Relaxed point defects in Na2BaTa2O7 (I4/mmm)

Each is one defect in a periodic cell, named by the atoms that it adds and removes. Nearby atoms may have rearranged, and its site needn't be the most stable one. Unless it was free, the lattice is the bulk crystal's, which may come from another functional.

One O vacancy (Ba9Na18O62Ta18, charge +2), loosely relaxed in r2SCAN:
107
Lattice="11.958 0 0 0 11.958 0 5.979 5.979 10.3055" pbc="T T T"
Ba 3.941 3.939 0.028
Ba 8.02 3.937 0.027
Ba 11.958 3.986 0.005
Ba 3.94 8.016 0.028
Ba 8.02 8.018 0.028
Ba 11.958 7.97 0.004
Ba 3.987 11.957 0.005
Ba 7.973 11.956 0.005
O 11.959 1.978 2.029
O 5.98 4.011 2.043
O 4.013 5.977 2.044
O 7.947 5.977 2.043
O 11.959 5.977 2.028
O 5.98 7.945 2.041
O 11.959 9.976 2.033
O 1.981 11.957 2.03
O 5.979 11.957 2.029
O 9.978 11.957 2.032
O 3.98 1.994 2.06
O 7.979 1.993 2.059
O 1.995 3.979 2.061
O 9.965 3.979 2.059
O 1.995 7.977 2.059
O 9.964 7.977 2.058
O 3.981 9.962 2.058
O 7.979 9.963 2.056
Ta 1.989 1.987 2.224
Ta 5.981 1.996 2.21
Ta 9.972 1.987 2.224
Ta 1.998 5.979 2.21
Ta 9.963 5.979 2.209
Ta 1.989 9.97 2.225
Ta 5.981 9.96 2.209
Ta 9.971 9.969 2.224
Ta 5.98 5.979 2.339
Na 11.966 11.967 3.778
Na 3.99 3.987 4.036
Na 7.978 3.985 4.036
Na 11.962 3.993 4.03
O 9.932 5.978 4.034
O 13.984 5.98 4.035
Na 3.987 7.979 4.036
Na 7.981 7.981 4.038
Na 11.963 7.977 4.031
O 5.982 9.927 4.033
Na 3.984 11.963 4.032
Na 7.986 11.961 4.033
O 5.98 13.986 4.035
O 5.981 5.979 4.14
O 10.021 10.022 4.06
O 13.894 10.024 4.06
O 10.027 13.889 4.06
O 13.888 13.886 4.059
O 3.93 3.936 6.272
O 8.029 3.937 6.272
O 11.958 4.061 6.262
Na 9.969 5.979 6.266
Na 13.943 5.978 6.267
O 11.951 7.89 6.261
O 3.935 8.022 6.273
O 8.028 8.02 6.274
Na 9.752 9.732 6.277
Na 14.177 9.743 6.275
Na 5.975 9.984 6.263
O 4.076 11.949 6.261
O 7.881 11.954 6.26
Na 5.976 13.929 6.266
Na 9.758 14.19 6.275
Na 14.152 14.192 6.274
Na 5.974 5.974 6.363
Ta 7.97 7.969 8.111
Ta 11.958 7.96 8.086
Ta 15.947 7.969 8.11
O 11.957 10.021 8.098
Ta 7.962 11.956 8.084
O 10.023 11.957 8.094
O 13.892 11.955 8.094
Ta 15.956 11.957 8.085
O 11.959 13.891 8.099
Ta 7.97 15.945 8.11
Ta 15.946 15.944 8.11
Ta 11.958 15.955 8.088
O 7.974 5.977 8.243
O 15.942 5.978 8.24
O 5.979 7.972 8.241
O 5.979 15.94 8.237
O 11.959 5.978 8.305
O 9.972 7.99 8.275
O 13.943 7.989 8.268
O 7.991 9.971 8.272
O 15.925 9.97 8.273
O 5.979 11.957 8.31
O 7.992 13.942 8.269
O 15.924 13.942 8.268
O 9.973 15.923 8.272
O 13.944 15.923 8.271
Ta 11.958 11.956 8.401
O 11.959 11.955 10.23
Ba 5.979 5.976 10.299
O 7.974 7.972 10.301
O 11.959 8.029 10.296
O 15.942 7.971 10.299
O 8.032 11.956 10.297
O 15.884 11.957 10.295
O 7.974 15.94 10.298
O 11.958 15.883 10.293
O 15.944 15.94 10.297

One Na vacancy (Ba9Na17O63Ta18, charge -1), loosely relaxed in r2SCAN:
107
Lattice="11.958 0 0 0 11.958 0 5.979 5.979 10.3055" pbc="T T T"
O 1.998 1.993 0.017
O 9.965 1.993 0.02
Ba 0.004 3.99 0.001
Ba 3.975 3.974 0.002
Ba 7.984 3.974 0.004
O 5.984 5.977 0.013
Ba 0.003 7.967 -0.001
Ba 3.976 7.982 0.001
Ba 7.986 7.983 0.003
O 1.999 9.96 0.017
O 9.966 9.96 0.016
Ba 3.996 11.955 -0.001
Ba 7.968 11.955 0
Ba 11.958 11.956 0.051
O 3.998 1.99 1.999
O 7.965 1.991 2.005
O 1.999 3.991 2.01
O 5.982 3.985 2.031
O 9.968 3.994 1.997
O 3.99 5.975 2.025
O 7.974 5.975 2.027
O 11.961 5.974 2.046
O 1.997 7.958 2.003
O 5.98 7.97 2.024
O 9.967 7.96 2.006
O 3.997 9.96 2.009
O 7.966 9.959 2
O 5.983 11.955 2.044
O 11.961 2.027 2.092
O 11.959 9.923 2.089
O 2.034 11.955 2.086
O 9.929 11.957 2.094
Ta 1.989 1.99 2.24
Ta 5.98 2 2.188
Ta 9.97 1.989 2.24
Ta 2 5.98 2.191
Ta 5.981 5.979 2.223
Ta 9.958 5.981 2.188
Ta 1.993 9.97 2.238
Ta 5.982 9.959 2.19
Ta 9.972 9.97 2.24
Na 11.906 4.1 4.026
O 5.981 5.988 4.041
O 9.992 5.961 4.03
O 13.949 5.976 4.034
Na 11.958 7.921 4.016
O 9.811 9.797 4.045
O 14.104 9.796 4.043
O 6.002 9.972 4.032
Na 4.043 12.017 4.017
Na 7.865 11.964 4.023
O 5.98 13.923 4.03
O 9.81 14.123 4.045
O 14.133 14.088 4.046
Na 3.889 3.915 4.069
Na 8.062 3.912 4.067
Na 3.898 8.041 4.07
Na 8.017 8.083 4.07
Na 13.666 10.243 6.146
O 11.976 3.826 6.242
O 11.96 8.127 6.242
Na 10.234 10.237 6.161
O 3.85 11.94 6.24
O 8.136 11.963 6.243
Na 10.207 13.661 6.156
Na 13.646 13.708 6.158
O 4.109 4.103 6.293
O 7.851 4.103 6.293
Na 5.968 5.963 6.258
Na 9.729 6.017 6.27
Na 14.135 5.977 6.283
O 7.869 7.838 6.294
O 4.102 7.86 6.294
Na 5.943 9.786 6.281
O 11.954 11.953 6.348
Na 5.966 14.165 6.276
Ta 7.963 7.966 8.124
Ta 11.958 7.978 8.066
Ta 15.95 7.964 8.124
Ta 7.979 11.958 8.067
Ta 15.938 11.957 8.063
Ta 7.966 15.95 8.123
Ta 11.957 15.938 8.066
Ta 15.951 15.95 8.124
O 11.964 5.978 8.159
O 9.963 7.95 8.245
O 13.957 7.952 8.245
O 7.957 9.959 8.239
O 5.983 11.954 8.162
Ta 11.958 11.958 8.205
O 7.956 13.954 8.246
O 15.968 13.953 8.238
O 9.963 15.96 8.241
O 13.958 15.959 8.246
O 7.982 5.977 8.345
O 15.94 5.978 8.342
O 5.981 7.977 8.341
O 11.96 9.963 8.312
O 15.968 9.958 8.25
O 9.967 11.957 8.315
O 13.954 11.956 8.307
O 11.964 13.949 8.31
O 5.981 15.936 8.341
O 11.961 7.951 10.282
O 7.954 11.954 10.282
O 15.968 11.958 10.281
O 11.96 15.961 10.281

One Ba vacancy (Ba8Na18O63Ta18, charge -2), loosely relaxed in r2SCAN:
107
Lattice="11.958 0 0 0 11.958 0 5.979 5.979 10.3055" pbc="T T T"
O 5.981 5.976 -0.001
O 3.995 2.004 2.031
O 7.966 2 2.038
O 11.959 2.043 2.049
O 2.002 3.993 2.032
O 5.983 3.988 2.036
O 9.958 3.991 2.035
O 3.993 5.975 2.033
O 7.969 5.976 2.035
O 2.006 7.962 2.036
O 5.982 7.965 2.036
O 9.952 7.962 2.036
O 3.996 9.948 2.035
O 7.965 9.951 2.035
Ta 1.969 1.965 2.137
Ta 9.993 1.967 2.14
O 11.96 5.978 2.062
O 11.96 9.904 2.054
Ta 1.967 9.989 2.139
Ta 9.991 9.992 2.14
O 2.055 11.955 2.053
O 5.979 11.956 2.056
O 9.909 11.957 2.055
Ta 5.979 1.994 2.209
Ta 1.997 5.976 2.208
Ta 5.98 5.977 2.22
Ta 9.965 5.98 2.208
Ta 5.978 9.962 2.207
Na 3.913 3.928 4.034
Na 8.039 3.931 4.033
Na 11.932 3.917 4.004
O 9.932 5.97 4.046
O 13.996 5.976 4.046
Na 3.911 8.048 4.03
Na 8.043 8.047 4.028
Na 11.965 8.073 4.005
O 5.983 9.929 4.046
O 9.946 9.942 3.996
O 13.972 9.942 3.995
Na 3.915 11.963 4.005
Na 8.051 11.955 4.001
Na 11.954 11.984 4.009
O 5.975 13.978 4.047
O 9.96 13.967 3.997
O 13.969 13.96 3.993
O 5.983 5.973 4.052
O 11.966 11.966 6.246
O 11.968 3.945 6.252
O 3.974 3.969 6.302
O 7.984 3.961 6.3
Na 5.971 5.965 6.29
Na 9.881 6.002 6.294
Na 14.026 5.973 6.293
O 3.965 7.987 6.301
O 8.005 7.993 6.302
O 11.951 8.002 6.252
Na 5.981 9.885 6.293
Na 9.875 9.867 6.267
Na 14.026 9.896 6.258
O 3.953 11.956 6.252
O 8.007 11.953 6.251
Na 5.989 14.032 6.293
Na 9.895 14.017 6.262
Na 14.03 14.033 6.256
Ta 11.958 7.974 8.09
Ta 7.977 11.955 8.089
Ta 11.962 11.958 8.076
Ta 15.944 11.959 8.09
Ta 11.96 15.939 8.09
O 8.032 5.978 8.24
O 11.965 5.977 8.239
O 15.891 5.978 8.246
Ta 7.944 7.943 8.159
Ta 15.967 7.947 8.157
O 5.981 8.033 8.238
O 5.982 11.954 8.241
O 5.981 15.888 8.246
Ta 7.948 15.966 8.158
Ta 15.971 15.971 8.159
O 9.976 7.979 8.267
O 13.945 7.984 8.262
O 7.992 9.971 8.264
O 11.96 9.97 8.262
O 15.936 9.972 8.263
O 9.973 11.96 8.264
O 13.95 11.956 8.266
O 7.985 13.941 8.262
O 11.96 13.945 8.269
O 15.939 13.942 8.266
O 9.976 15.935 8.261
O 13.947 15.932 8.266
Ba 13.972 5.978 10.303
O 8.035 8.031 10.302
O 11.961 7.963 10.301
O 15.884 8.033 10.298
Ba 5.982 9.946 10.302
Ba 9.975 9.971 10.302
Ba 13.944 9.972 10.301
O 7.968 11.957 10.301
O 15.954 11.955 10.304
Ba 9.973 13.943 10.302
Ba 13.945 13.941 10.3
Ba 5.982 13.967 10.302
O 8.036 15.88 10.299
O 15.885 15.88 10.304
O 11.961 15.95 10.302
Ba 9.948 17.934 10.302

One Ta vacancy (Ba9Na18O63Ta17, charge -5), loosely relaxed in r2SCAN:
107
Lattice="11.958 0 0 0 11.958 0 5.979 5.979 10.3055" pbc="T T T"
Ba 3.982 0.001 0.003
O 1.999 1.998 0.047
O 5.979 2.044 0.049
O 9.959 1.998 0.046
Ba 11.957 3.977 0.004
O 2.041 5.978 0.049
O 9.918 5.978 0.049
Ba 11.958 7.977 0.004
O 5.978 9.911 0.049
O 2 9.96 0.047
O 9.96 9.96 0.048
Ba 7.977 11.958 0.003
Ba 11.958 11.958 0.044
O 5.98 5.979 0.311
O 3.994 1.982 2.011
O 7.963 1.984 2.011
O 1.984 3.993 2.01
O 9.973 3.994 2.011
O 11.958 5.977 2.001
O 1.983 7.963 2.013
O 9.974 7.963 2.012
O 3.994 9.973 2.012
O 7.964 9.972 2.011
O 5.979 11.957 2
O 11.958 1.983 2.136
O 11.958 9.972 2.135
O 1.984 11.957 2.135
O 9.972 11.958 2.136
Ta 2.024 2.024 2.225
Ta 5.979 2.005 2.165
Ta 9.934 2.024 2.226
O 5.977 3.975 2.158
Ta 2.006 5.978 2.165
O 3.976 5.978 2.159
O 7.982 5.979 2.158
Ta 9.953 5.978 2.164
O 5.978 7.982 2.157
Ta 2.025 9.932 2.226
Ta 9.934 9.932 2.226
Ta 5.98 9.954 2.165
Ta 5.98 5.979 2.287
Na 11.959 11.956 3.622
Na 11.965 4.069 4.02
O 10.046 5.977 4.017
O 13.871 5.977 4.018
Na 11.964 7.89 4.02
O 5.978 10.044 4.017
Na 4.07 11.962 4.02
Na 7.892 11.961 4.02
O 5.978 13.87 4.017
Na 3.973 3.973 4.073
Na 7.988 3.975 4.073
Na 3.977 7.986 4.072
Na 7.985 7.985 4.072
O 9.814 9.814 4.051
O 14.1 9.814 4.051
O 9.813 14.101 4.051
O 14.099 14.1 4.05
O 5.98 5.979 4.151
O 11.958 11.961 5.678
O 11.961 4.29 6.22
Na 10.083 5.98 6.24
Na 13.833 5.981 6.242
O 11.959 7.669 6.221
Na 5.979 10.083 6.24
O 4.293 11.959 6.22
O 7.67 11.958 6.22
Na 5.98 13.834 6.242
O 4.124 4.122 6.287
O 7.834 4.122 6.287
Na 5.977 5.977 6.343
O 4.123 7.832 6.287
O 7.836 7.833 6.287
Na 10.496 10.498 6.353
Na 13.418 10.498 6.355
Na 10.496 13.422 6.353
Na 13.421 13.422 6.354
Ta 11.958 7.951 8.038
Ta 7.954 11.958 8.038
Ta 15.965 11.959 8.038
Ta 11.959 15.967 8.037
Ta 7.962 7.96 8.105
Ta 15.954 7.962 8.105
Ta 7.962 15.953 8.105
Ta 15.955 15.954 8.105
O 9.936 7.893 8.246
O 13.98 7.893 8.246
O 11.959 9.795 8.156
O 7.893 9.935 8.246
O 16.026 9.936 8.244
O 9.797 11.958 8.156
O 14.121 11.957 8.156
O 7.892 13.98 8.246
O 16.026 13.98 8.246
O 11.96 14.122 8.157
O 9.937 16.023 8.245
O 13.981 16.024 8.247
O 7.929 5.978 8.378
O 15.988 5.978 8.377
O 5.979 7.928 8.376
O 5.98 15.988 8.378
O 11.958 5.979 8.491
O 5.981 11.956 8.489
Ba 10.076 10.078 10.125
Ba 13.842 10.078 10.124
Ba 10.073 13.835 10.123
Ba 13.846 13.837 10.124

One Ta vacancy (Ba9Na18O63Ta17, charge -4, atomic moments summing to 0.8 μB), loosely relaxed in r2SCAN:
107
Lattice="11.958 0 0 0 11.958 0 5.979 5.979 10.3055" pbc="T T T"
O 2.004 2.003 0.041
O 9.955 2.005 0.041
O 2.006 9.953 0.041
O 9.954 9.953 0.042
Ba 11.958 11.956 0.015
O 5.98 2.051 0.052
O 2.054 5.98 0.052
O 9.904 5.979 0.053
O 5.979 9.907 0.052
O 5.98 5.978 0.323
O 3.987 1.986 2.049
O 7.972 1.986 2.049
O 1.988 3.986 2.047
O 9.97 3.986 2.05
O 11.958 5.978 1.983
O 1.987 7.971 2.049
O 9.97 7.971 2.049
O 7.972 9.969 2.049
O 5.979 11.957 1.984
O 11.958 1.972 2.079
O 3.987 9.97 2.051
O 11.958 9.983 2.079
O 1.973 11.958 2.08
O 9.984 11.957 2.079
Ta 2.014 2.013 2.213
Ta 5.98 2.007 2.169
Ta 9.945 2.012 2.214
O 5.979 3.974 2.179
Ta 2.008 5.979 2.169
O 3.974 5.978 2.176
O 7.985 5.978 2.179
Ta 9.952 5.979 2.17
O 5.978 7.984 2.177
Ta 2.013 9.945 2.214
Ta 9.946 9.945 2.214
Ta 5.98 9.951 2.169
Ta 5.98 5.979 2.3
Na 11.959 11.956 3.689
Na 11.963 4.161 4.001
O 10.088 5.977 4.02
O 13.828 5.977 4.019
Na 11.96 7.799 4.001
O 5.979 10.085 4.02
Na 4.162 11.96 4
Na 7.8 11.959 4.001
O 5.98 13.826 4.019
Na 3.97 3.972 4.06
Na 7.996 3.971 4.059
Na 3.975 7.993 4.059
Na 7.992 7.993 4.056
O 9.93 9.931 4.06
O 13.982 9.93 4.06
O 9.93 13.982 4.06
O 13.984 13.985 4.059
O 5.977 5.981 4.165
O 11.954 11.957 5.848
O 11.962 4.271 6.217
Na 10.11 5.978 6.247
Na 13.811 5.982 6.245
O 11.959 7.688 6.217
Na 5.979 10.111 6.247
O 4.272 11.96 6.216
O 7.69 11.957 6.218
Na 5.982 13.811 6.245
O 4.082 4.079 6.275
O 7.875 4.077 6.274
O 4.078 7.874 6.274
O 7.879 7.877 6.272
Na 5.974 5.974 6.35
Na 10.359 10.361 6.382
Na 13.551 10.361 6.38
Na 10.359 13.553 6.381
Na 13.55 13.552 6.377
Ta 11.958 7.956 8.038
Ta 7.956 11.957 8.039
Ta 15.96 11.959 8.036
Ta 11.96 15.959 8.037
Ta 7.967 7.966 8.093
Ta 15.949 7.967 8.095
O 11.959 9.811 8.122
O 9.811 11.958 8.124
O 14.105 11.958 8.12
O 11.959 14.104 8.121
Ta 7.968 15.949 8.095
Ta 15.95 15.95 8.096
O 16.012 9.941 8.249
O 9.942 16.011 8.249
O 7.932 5.979 8.343
O 15.985 5.979 8.345
O 5.98 7.932 8.343
O 9.942 7.903 8.251
O 13.975 7.904 8.252
O 7.905 9.941 8.251
O 7.906 13.974 8.252
O 16.012 13.975 8.252
O 5.98 15.983 8.345
O 13.976 16.011 8.251
O 11.959 5.978 8.465
O 5.979 11.958 8.465
Ba 10.081 10.078 10.136
Ba 13.837 10.079 10.135
Ba 10.084 13.838 10.137
Ba 13.835 13.837 10.137
Ba 9.965 5.979 10.3
Ba 13.953 5.979 10.301
Ba 5.979 9.966 10.3
Ba 5.979 13.951 10.301

One interstitial O atom (Ba9Na18O64Ta18, charge -2), loosely relaxed in r2SCAN:
109
Lattice="11.958 0 0 0 11.958 0 5.979 5.979 10.3055" pbc="T T T"
Ba 3.987 4.029 0.012
Ba 8.047 4.086 0.045
Ba 11.882 4.089 0.045
Ba 8.041 7.931 0.044
Ba 11.889 7.933 0.043
Ba 3.988 7.988 0.037
O 1.899 5.994 0.097
O 6.073 5.99 0.091
O 9.962 3.945 1.921
O 9.969 8.069 1.916
O 9.966 11.985 1.854
O 7.949 2.003 2.009
O 11.98 2.002 2.003
O 3.986 5.999 1.995
O 1.962 8.003 2.025
O 6.014 8.001 2.018
O 7.956 10.034 1.998
O 11.978 10.034 1.99
O 2.058 11.989 2.047
O 5.912 11.988 2.046
O 3.986 2.049 2.064
Ta 9.967 2.037 2.117
O 1.98 4.021 2.09
O 5.988 4.02 2.089
O 3.987 9.974 2.05
Ta 9.967 9.963 2.148
Ta 1.99 2.012 2.214
Ta 5.985 2.015 2.217
Ta 1.965 6.003 2.238
Ta 6.007 6.002 2.235
Ta 1.987 9.994 2.2
Ta 5.988 9.992 2.198
O 8.027 6.016 2.345
O 11.901 6.027 2.351
Ta 9.963 6.027 2.974
Na 3.992 4.162 4.027
O 6.016 9.934 4.031
O 13.901 9.939 4.033
O 9.977 10.249 3.967
Na 4.009 12.007 3.963
O 9.962 13.798 3.965
O 6.012 13.981 4.048
O 13.906 13.985 4.045
Na 8.044 3.61 4.103
Na 11.93 3.637 4.094
O 5.784 6.123 4.062
O 14.149 6.112 4.065
Na 3.986 7.836 4.05
Na 7.656 8.02 4.066
Na 12.255 8.028 4.06
Na 8.293 11.935 4.067
Na 11.663 11.935 4.072
O 9.98 4.776 4.312
O 9.946 7.277 4.335
Na 9.957 9.053 5.822
Na 9.931 5.902 6.221
Na 5.785 9.973 6.247
O 3.977 11.803 6.164
Na 10.008 14.045 6.22
O 7.831 3.821 6.31
O 12.101 3.802 6.311
O 3.988 4.201 6.26
Na 5.809 5.981 6.288
Na 14.1 5.959 6.289
O 4.001 7.967 6.283
O 7.812 8.11 6.29
O 12.104 8.108 6.286
Na 14.129 10 6.253
O 8.05 12.163 6.274
O 11.884 12.181 6.281
Na 6.118 13.942 6.285
Na 13.819 13.93 6.281
Ta 15.946 11.993 8.031
Ta 7.942 8.026 8.114
Ta 11.982 8.026 8.108
Ta 15.943 8.004 8.135
Ta 7.992 11.99 8.08
Ta 11.94 11.993 8.09
O 15.944 13.989 8.061
Ta 7.955 15.948 8.129
Ta 11.974 15.946 8.128
Ta 15.945 15.971 8.098
O 7.972 6.005 8.202
O 11.959 6.004 8.201
O 9.964 7.998 8.163
O 15.942 9.976 8.205
O 6.001 11.999 8.154
O 13.93 12 8.157
O 9.965 15.975 8.192
O 15.946 6.015 8.283
O 5.971 8.009 8.335
O 13.958 8.004 8.322
O 7.971 10.018 8.311
O 11.963 10.019 8.304
O 5.969 15.964 8.314
O 13.962 15.971 8.315
O 9.965 12.01 8.398
O 7.976 13.968 8.392
O 11.953 13.97 8.4
O 15.944 12.002 10.019
O 15.943 15.959 10.235
Ba 5.984 6.006 10.297
Ba 9.959 6.014 10.283
Ba 13.953 6.009 10.301
O 8.008 8.009 10.299
O 11.922 8.005 10.298
O 15.942 7.995 10.264
O 8.001 15.995 10.301
O 11.933 16.001 10.302

One interstitial O atom (Ba9Na18O64Ta18, charge -1, atomic moments summing to 0.9 μB), loosely relaxed in r2SCAN:
109
Lattice="11.958 0 0 0 11.958 0 5.979 5.979 10.3055" pbc="T T T"
Ba 7.967 0.029 0.007
Ba 11.961 0.03 0.008
Ba 8.007 4.064 0.031
Ba 11.922 4.067 0.03
Ba 3.986 8.004 0.024
Ba 8.006 7.966 0.024
Ba 11.924 7.963 0.024
O 2.007 10.02 0.012
O 5.964 10.02 0.012
O 1.959 6 0.053
O 6.013 5.999 0.053
O 9.963 4 1.935
O 9.966 8.033 1.924
O 9.964 11.999 1.947
O 3.985 2.031 2.042
O 7.957 2.035 2.035
O 11.973 2.037 2.036
O 3.986 6.01 2.015
O 1.977 8.006 2.026
O 5.995 8.006 2.024
O 7.964 10.02 2.014
O 11.964 10.02 2.01
O 1.995 4.023 2.06
O 5.975 4.023 2.062
O 3.985 10.001 2.066
O 2.018 11.995 2.068
O 5.948 11.994 2.069
Ta 1.996 2.019 2.224
Ta 5.978 2.018 2.222
Ta 9.967 2.039 2.154
Ta 1.987 6 2.197
Ta 5.987 5.999 2.198
O 8.001 6.026 2.167
O 11.928 6.026 2.168
Ta 1.989 9.996 2.215
Ta 5.983 9.995 2.215
Ta 9.965 9.968 2.157
Ta 9.965 6.027 2.547
Na 3.992 4.104 4.039
O 5.875 6.099 4.041
O 14.055 6.092 4.041
O 6.025 9.937 4.047
O 13.895 9.938 4.047
O 9.968 10.177 3.986
Na 4.008 12.036 4.035
O 9.962 13.893 4.002
Na 8.01 3.718 4.087
Na 11.943 3.746 4.081
Na 3.989 7.82 4.052
Na 7.632 7.924 4.068
Na 12.298 7.929 4.066
Na 8.246 11.889 4.086
Na 11.705 11.876 4.087
O 5.966 14.025 4.052
O 13.961 14.033 4.053
O 9.968 4.991 4.161
O 9.963 7.098 4.174
Na 9.964 8.98 5.828
O 7.905 3.879 6.306
O 12.025 3.865 6.305
O 3.987 4.208 6.269
Na 9.935 5.773 6.253
Na 5.852 5.966 6.286
Na 14.068 5.96 6.287
O 3.992 7.997 6.291
O 7.86 8.045 6.28
O 12.071 8.053 6.279
Na 5.808 9.977 6.275
Na 14.114 9.996 6.273
O 3.983 11.834 6.256
O 7.964 12.181 6.279
O 11.968 12.184 6.282
Na 6.17 13.921 6.28
Na 9.994 13.945 6.263
Na 13.769 13.914 6.28
Ta 7.951 8.008 8.111
Ta 11.978 8.008 8.108
Ta 15.943 8 8.138
Ta 7.984 11.984 8.092
Ta 11.948 11.984 8.096
Ta 15.945 11.992 8.109
O 15.944 13.995 8.149
Ta 7.961 15.952 8.137
Ta 11.969 15.954 8.135
Ta 15.944 15.976 8.099
O 7.974 6.007 8.237
O 11.957 6.007 8.231
O 9.965 8.012 8.185
O 5.99 12.002 8.24
O 13.941 12.003 8.243
O 9.965 15.987 8.244
O 15.945 6.023 8.307
O 5.973 8.007 8.318
O 13.957 8.007 8.315
O 7.958 10.012 8.276
O 11.973 10.013 8.278
O 15.943 9.982 8.274
O 9.965 12.022 8.327
O 5.972 15.98 8.299
O 13.957 15.982 8.296
O 7.969 13.98 8.373
O 11.961 13.98 8.376
O 15.943 12.007 10.192
Ba 9.966 6.014 10.3
O 7.991 8.007 10.297
O 11.939 8.007 10.298
O 15.943 7.998 10.302
Ba 9.965 9.993 10.296
O 15.942 15.98 10.269

One interstitial Na atom (Ba9Na19O63Ta18, charge +1), loosely relaxed in r2SCAN:
109
Lattice="11.958 0 0 0 11.958 0 5.979 5.979 10.3055" pbc="T T T"
O 9.965 5.985 0.011
Ba 3.987 7.97 -0.001
Ba 7.988 7.97 0.027
Ba 11.942 7.968 0.026
O 5.987 9.969 -0.001
O 9.967 9.955 0.013
O 3.986 1.989 2.03
O 7.969 1.99 2.041
O 11.961 1.992 2.044
O 1.997 3.981 2.043
O 5.977 3.981 2.042
O 9.964 3.984 2.047
O 3.987 5.968 1.997
O 1.987 7.97 2.032
O 5.987 7.97 2.035
O 3.987 9.971 1.998
O 1.995 11.959 2.042
O 5.976 11.958 2.041
O 7.97 5.96 2.052
O 11.961 5.96 2.053
O 9.967 7.97 2.091
O 7.971 9.98 2.055
O 11.962 9.979 2.052
O 9.966 11.956 2.05
Ta 1.998 1.991 2.192
Ta 5.975 1.991 2.189
Ta 9.965 1.991 2.21
Ta 2.001 5.961 2.176
Ta 5.972 5.961 2.176
Ta 9.966 5.975 2.235
Ta 2.001 9.979 2.174
Ta 5.972 9.98 2.175
Ta 9.965 9.964 2.236
Na 7.921 3.915 4.015
Na 12.019 3.917 4.015
Na 3.989 3.968 4.028
O 5.936 6.016 4.023
O 13.997 6.019 4.023
Na 3.98 7.972 4.01
O 5.932 9.928 4.022
O 13.996 9.926 4.022
Na 3.991 11.967 4.028
Na 7.911 12.03 4.016
Na 12.019 12.012 4.014
O 5.985 13.947 4.029
O 9.957 13.953 4.045
O 13.949 13.952 4.03
O 9.965 5.935 4.078
Na 7.268 7.973 4.114
Na 12.656 7.972 4.108
O 9.974 10.002 4.079
Na 9.962 7.969 5.115
Na 9.966 5.298 6.205
O 7.959 7.974 6.219
O 11.964 7.97 6.217
Na 9.965 10.625 6.211
O 8.01 3.94 6.28
O 11.921 3.937 6.281
O 3.984 3.998 6.274
Na 5.9 5.889 6.286
Na 14.037 5.887 6.287
O 3.991 7.968 6.251
Na 5.911 10.034 6.288
Na 14.037 10.049 6.285
O 3.978 11.944 6.274
O 8.015 12 6.28
O 11.92 12.004 6.28
Na 5.977 13.943 6.275
Na 9.964 13.937 6.286
Na 13.944 13.94 6.273
Ta 7.975 7.969 8.061
Ta 11.957 7.969 8.059
Ta 15.945 7.969 8.086
Ta 7.959 11.962 8.127
Ta 11.973 11.963 8.128
Ta 15.945 11.96 8.113
Ta 7.958 15.934 8.127
Ta 11.973 15.934 8.128
Ta 15.944 15.935 8.113
O 7.957 5.975 8.247
O 11.972 5.974 8.247
O 5.982 7.971 8.245
O 9.964 7.97 8.228
O 13.949 7.97 8.241
O 7.958 9.965 8.248
O 11.972 9.965 8.246
O 15.945 5.974 8.259
O 15.944 9.964 8.258
O 5.977 11.957 8.256
O 9.965 11.952 8.272
O 13.954 11.957 8.261
O 7.962 13.949 8.305
O 11.969 13.949 8.307
O 15.945 13.948 8.268
O 5.976 15.94 8.259
O 9.965 15.947 8.27
O 13.954 15.94 8.261
Ba 9.966 5.991 10.276
Ba 13.96 5.987 10.301
Ba 17.928 5.987 10.302
O 7.976 7.971 10.292
O 11.953 7.97 10.291
O 15.944 7.968 10.301
Ba 9.968 9.947 10.276
Ba 13.96 9.951 10.301
Ba 17.925 9.954 10.303
O 7.965 11.949 10.304
O 11.965 11.949 10.304
O 7.965 15.948 10.304
